Relaxed structures from a DFT study of an O dangling bond (backed by two Hf) near the interface of amorphous HfO2 on monolayer WSe2

They can include metastable forms and reference structures, such as a clean host or a free molecule. Learned potentials proposed many of the starting structures, and made any amorphous part.

A periodic cell (H15Hf100O208Se64W32, charge -1), relaxed in HSE06+D3(BJ):
419
Lattice="13.1978 11.4296 0 -13.1978 11.4296 0 0 0 20.1295" pbc="T T T"
Se 6.971 14.96 1.549
Se -4.562 17.849 1.544
Se -2.88 3.527 1.568
Se 0.382 3.532 1.604
Se 3.645 3.51 1.624
Se -4.555 6.417 1.551
Se -1.245 6.392 1.588
Se 2.013 6.402 1.617
Se 5.278 6.394 1.586
Se -9.557 9.297 1.62
Se -6.197 9.281 1.577
Se -2.891 9.266 1.583
Se 0.383 9.254 1.611
Se 3.634 9.289 1.631
Se 6.991 9.276 1.585
Se 10.301 9.266 1.587
Se -11.186 12.102 1.634
Se -7.889 12.132 1.617
Se -4.544 12.109 1.559
Se -1.25 12.111 1.6
Se 2.01 12.098 1.633
Se 5.305 12.131 1.618
Se 8.653 12.109 1.563
Se 11.949 12.114 1.607
Se 3.645 14.941 1.616
Se -6.229 14.963 1.554
Se -2.883 14.961 1.563
Se 0.381 14.961 1.592
Se -1.255 17.827 1.577
Se 2.013 17.836 1.606
Se 5.282 17.827 1.573
Se 0.381 20.69 1.605
W -6.217 5.448 3.181
W -2.91 5.44 3.208
W 3.649 5.429 3.249
W -7.877 8.328 3.203
W -4.556 8.316 3.215
W -1.269 8.292 3.247
W 5.316 8.326 3.214
W 8.639 8.308 3.218
W -6.197 11.181 3.225
W -2.911 11.166 3.24
W 6.999 11.181 3.227
W 10.286 11.166 3.242
W -7.867 14.041 3.25
W -4.553 14.021 3.196
W -1.27 14.016 3.249
W 5.329 14.043 3.246
W 8.643 14.022 3.199
W -6.209 16.882 3.186
W -2.92 16.877 3.204
W 0.363 16.87 3.243
W 3.65 16.862 3.237
W -1.268 19.723 3.243
W -1.269 2.585 3.258
W 2.01 2.573 3.281
W 0.367 5.439 3.258
W 2.021 8.305 3.277
W -12.825 11.15 3.284
W -9.527 11.169 3.285
W 0.371 11.151 3.281
W 3.667 11.168 3.287
W 2.008 14.005 3.273
W 2.023 19.738 3.264
Se -4.573 6.393 4.836
Se 5.336 6.404 4.824
Se -6.174 14.997 4.843
Se 7.017 14.996 4.843
Se 5.331 17.838 4.817
Se 0.359 3.546 4.923
Se 3.664 3.536 4.91
Se -2.936 3.552 4.877
Se -1.292 6.388 4.902
Se 2.008 6.389 4.906
Se -9.503 9.245 4.911
Se 0.364 9.239 4.927
Se 3.692 9.248 4.92
Se -6.214 9.263 4.862
Se -2.922 9.256 4.893
Se 6.985 9.261 4.867
Se 10.274 9.251 4.892
Se -11.178 12.102 4.944
Se -7.83 12.141 4.907
Se -4.557 12.137 4.878
Se -1.283 12.119 4.915
Se 2.016 12.107 4.941
Se 5.365 12.143 4.906
Se 8.639 12.135 4.881
Se 11.915 12.114 4.92
Se -2.934 14.986 4.872
Se 0.357 14.981 4.911
Se 3.661 14.97 4.902
Se -4.572 17.826 4.857
Se -1.293 17.817 4.893
Se 2.004 17.819 4.891
Se 0.367 20.665 4.922
H -7.347 6.607 7.041
H 5.88 6.649 7.018
H 2.822 17.1 7.198
H 2.727 5.613 7.317
H -4.716 7.004 7.328
O -7.737 14.86 7.254
O 5.449 14.862 7.274
H 0.378 11.774 7.543
H -12.813 11.751 7.558
O 3.493 6.064 7.686
O 0.131 10.852 7.705
O 3.548 17.498 7.686
O 0.145 22.253 7.7
O 0.951 2.059 7.769
O -2.236 2.532 7.801
O 0.974 13.528 7.761
O -2.195 13.907 7.829
O -7.035 6.272 7.89
O 6.07 6.322 7.902
O -4.8 7.699 7.989
O 8.396 7.717 8.112
Hf -7.225 13.158 8.088
Hf 5.965 13.151 8.093
O -10.375 9.395 8.184
O 2.808 9.392 8.18
O -9.168 12.397 8.263
O 4.029 12.386 8.263
O -5.213 12.771 8.441
O 7.964 12.787 8.442
O -0.104 5.011 8.493
O 1.057 7.662 8.549
O -0.071 16.463 8.474
Hf -0.51 3.126 8.612
Hf -0.49 14.6 8.609
O 1.071 19.068 8.556
Hf 5.001 4.71 8.714
Hf 5.003 16.128 8.747
O -1.257 8.612 8.894
O 6.034 11.147 8.95
O -7.16 11.164 8.932
O -1.253 20.01 8.881
O -2.515 6.371 9.023
O -2.492 17.754 9.042
O 3.174 3.796 9.12
Hf 3.029 7.529 9.095
Hf 0.661 9.637 9.102
Hf -10.793 13.318 9.086
Hf 2.416 13.317 9.077
Hf 3.031 18.967 9.084
Hf 0.646 21.035 9.101
O 3.176 15.249 9.188
Hf -3.186 8.231 9.3
O 4.986 8.541 9.33
O -8.145 8.585 9.257
Hf -9.112 10.494 9.271
Hf 4.085 10.461 9.281
Hf -3.272 13.433 9.345
Hf 9.919 13.462 9.331
Hf -3.245 19.613 9.268
Hf 6.942 7.462 9.422
Hf -0.446 6.674 9.547
Hf -6.387 7.473 9.47
Hf -0.472 18.111 9.546
O -4.411 15.15 9.62
O 8.766 15.174 9.608
O -3.331 11.195 9.719
O 9.864 11.281 9.696
O -7.377 14.322 9.691
O 5.803 14.306 9.71
O -5.087 9.178 9.833
O -11.073 11.403 9.829
O 2.104 11.404 9.796
Hf -5.383 11.214 9.868
Hf 7.8 11.242 9.904
O 8.17 9.248 9.984
O 4.25 17.642 10.145
O -1.373 1.344 10.164
O 0.865 2.93 10.22
O 4.083 6.034 10.208
O 0.824 14.301 10.231
O 6.533 16.84 10.209
O -6.697 16.876 10.178
O -1.909 3.625 10.33
O -1.485 12.742 10.313
O -1.876 15.054 10.313
Hf -3.276 5.172 10.59
O 1.645 6.232 10.607
O 2.26 9.04 10.611
Hf -3.253 16.595 10.597
O 1.749 17.623 10.621
O 2.277 20.448 10.615
O -4.391 7.021 10.718
O -4.378 18.443 10.745
O -0.143 10.568 10.915
O -0.146 21.977 10.904
Hf 2.39 4.356 10.995
Hf -5.905 14.768 11.017
Hf 7.283 14.772 11.028
Hf 2.316 15.711 11.049
O -4.834 12.863 11.085
O 8.348 12.891 11.088
O 3.173 13.539 11.124
O -9.99 13.578 11.109
O -0.07 8.012 11.18
O -2.701 8.965 11.205
O -0.036 19.413 11.171
O -2.675 20.421 11.234
O -8.866 10.757 11.336
O 4.282 10.767 11.349
Hf 11.167 11.124 11.262
O -1.623 6.061 11.381
Hf -2.043 11.075 11.355
O -1.609 17.483 11.404
O -6.793 7.845 11.555
O 6.408 7.853 11.596
O -6.106 10.484 11.684
O 7.037 10.527 11.719
Hf -0.538 2.638 11.77
Hf -11.523 10.939 11.839
Hf 1.696 10.986 11.82
Hf -0.596 14.023 11.808
Hf 5.254 6.087 11.871
Hf 5.258 17.505 11.895
O -4.356 4.338 12.116
Hf 1.731 7.728 12.108
Hf -4.727 8.732 12.054
Hf 8.468 8.781 12.082
O -4.355 15.766 12.115
Hf 1.761 19.12 12.119
O -6.915 13.34 12.297
O 6.283 13.353 12.336
O 3.772 16.142 12.339
O 0.904 4.203 12.384
O 3.78 4.696 12.382
Hf -8.815 12.702 12.403
Hf 4.388 12.699 12.42
O 0.835 15.595 12.395
O 3.823 7.806 12.46
O -6.863 15.882 12.532
O 3.855 19.237 12.481
Hf -1.479 7.628 12.647
Hf -7.889 9.367 12.597
Hf 5.292 9.371 12.597
O 0.752 12.647 12.648
O 11.226 12.706 12.602
O 6.319 15.865 12.569
Hf -1.482 19.086 12.636
O 0.74 1.207 12.651
O -1.93 12.619 12.786
O -3.813 10.651 12.877
O 9.361 10.656 12.902
Hf -5.561 11.954 13.107
O 1.363 9.484 13.16
Hf 7.633 11.954 13.151
O 1.389 20.862 13.169
O -1.393 3.688 13.32
O -10.259 11.587 13.321
O 2.937 11.601 13.346
O -1.49 15.115 13.301
O -3.431 8.036 13.496
O 0.459 18.407 13.529
O 0.46 7.037 13.558
O -7.589 11.289 13.61
O 5.579 11.298 13.631
O -3.435 19.518 13.557
O -6.013 8.915 13.683
O 7.155 8.965 13.728
O -1.271 9.5 13.668
O -4.635 13.676 13.792
O 8.601 13.666 13.806
O -1.204 20.875 13.753
Hf 7.876 15.638 13.942
Hf -5.335 15.659 13.924
O -9.511 13.891 13.971
O 3.677 13.917 13.96
Hf 0.045 5.015 14.121
O -5.179 6.207 14.112
O -1.739 6.174 14.145
O 5.241 6.311 14.061
Hf -0.058 16.439 14.091
O -1.791 17.631 14.141
O -5.212 17.656 14.129
O 5.293 17.752 14.059
Hf -2.624 2.365 14.207
Hf -2.678 13.802 14.275
Hf 4.305 4.345 14.396
Hf -11.328 12.947 14.445
Hf 1.864 12.974 14.444
Hf 4.346 15.779 14.392
O 2.714 5.572 14.604
O -8.325 8.994 14.626
O 4.806 9.001 14.63
O 2.794 17.016 14.604
O 0.676 3.098 14.842
Hf 10.31 9.946 14.778
Hf -2.94 10.016 14.763
O 0.616 14.509 14.817
Hf 0.353 9.424 15.05
O -3.583 4.238 15.15
Hf -6.513 7.538 15.086
Hf 6.62 7.551 15.073
O -5.507 11.359 15.1
O 10.525 11.983 15.11
O -6.945 15.282 15.064
O 6.28 15.298 15.107
Hf 0.404 20.766 15.131
Hf -3.417 6.481 15.159
Hf 3.5 7.28 15.243
O 7.644 11.46 15.151
O -3.589 15.687 15.157
Hf -3.457 17.921 15.191
O -3.009 12.059 15.33
Hf 3.578 18.719 15.251
O -11.974 11.239 15.44
O 1.226 11.249 15.439
Hf -7.547 10.735 15.555
Hf 5.601 10.763 15.574
O 2.044 8.572 15.764
O 2.228 20.095 15.771
O -3.028 8.351 15.934
O -1.265 10.322 16.014
O -2.971 19.725 16.018
O -1.709 2.596 16.093
O -1.724 14.006 16.125
O -0.084 16.569 16.099
O -0.041 5.168 16.151
O -1.226 21.591 16.178
O -5.211 6.843 16.449
O -7.942 7.106 16.421
O 5.181 7.117 16.409
O 2.292 2.065 16.465
O 4.24 3.966 16.52
O 7.932 6.94 16.453
O 2.261 13.52 16.46
O 4.242 15.386 16.509
O -6.488 9.366 16.601
O 6.617 9.404 16.648
O -7.11 12.568 16.643
O -0.012 19.276 16.646
O 6.037 12.574 16.714
O -0.318 8.012 16.835
O -9.155 11.078 16.809
O 3.99 11.1 16.825
Hf 0.233 3.204 16.901
Hf -4.882 12.199 16.93
O -5.061 14.274 16.875
O 8.108 14.289 16.93
Hf 0.214 14.642 16.883
O 9.558 10.642 16.978
Hf 11.414 11.989 17.042
Hf 8.226 12.205 17.025
O -2.966 5.816 17.081
O 2.942 6.588 17.071
Hf -6.999 14.795 17.05
Hf 6.183 14.836 17.102
O -3.098 17.26 17.148
O 3.022 18.014 17.078
Hf -3.111 3.704 17.247
O -3.577 10.598 17.214
Hf -1.816 11.991 17.163
Hf -3.108 15.157 17.3
Hf -11.246 11.567 17.394
Hf 1.922 11.597 17.404
O 0.077 1.168 17.572
O 0.069 12.618 17.605
Hf 1.662 7.998 17.823
Hf -2.382 8.896 17.796
Hf -0.753 17.621 17.818
Hf 1.762 19.431 17.814
Hf -0.829 6.103 17.897
O 9.955 13.067 17.92
Hf -2.61 20.426 17.883
O -3.234 13.112 18.019
O -6.748 16.568 18
Hf 3.215 3.097 18.064
Hf 3.193 14.574 18.06
O -1.294 15.583 18.135
O 6.466 16.571 18.07
O -1.301 4.078 18.161
Hf 4.703 6.455 18.212
Hf 4.774 17.914 18.24
Hf -5.008 6.439 18.331
O 1.384 9.951 18.288
O 1.406 15.227 18.332
Hf -5.076 17.835 18.305
O 1.399 21.365 18.273
O 1.422 3.74 18.365
Hf -8.103 11.923 18.418
O -5.88 11.487 18.54
Hf 5.03 11.956 18.456
O -4.31 8.369 18.617
Hf -6.086 9.439 18.552
Hf 6.944 9.406 18.612
O 7.281 11.454 18.618
O -7.97 14 18.647
O 8.784 8.404 18.68
O -1.424 10.519 18.705
O 5.193 14.024 18.684
O 11.542 10.643 18.76
O -10.074 12.547 18.778
O 3.077 12.591 18.785
O -1.826 18.949 18.819
O -4.171 4.583 18.934
O 0.794 6.607 18.873
O -1.928 7.389 18.928
O -6.701 7.5 18.922
O 6.405 7.46 18.933
O 3.57 8.051 18.946
H -0.475 10.39 18.875
O 0.828 18.058 18.86
O -4.24 15.99 18.959
O 3.664 19.512 18.959
H -0.743 21.931 19.042
O 3.615 4.947 19.139
O 3.632 16.408 19.137
H 2.695 5.252 19.238
H -9.025 8.911 19.166
H 4.042 8.884 19.186
O -7.908 10.09 19.172
O 5.169 10.109 19.208
H 2.72 16.74 19.224
H -4.764 15.408 19.518
H 8.497 15.439 19.495
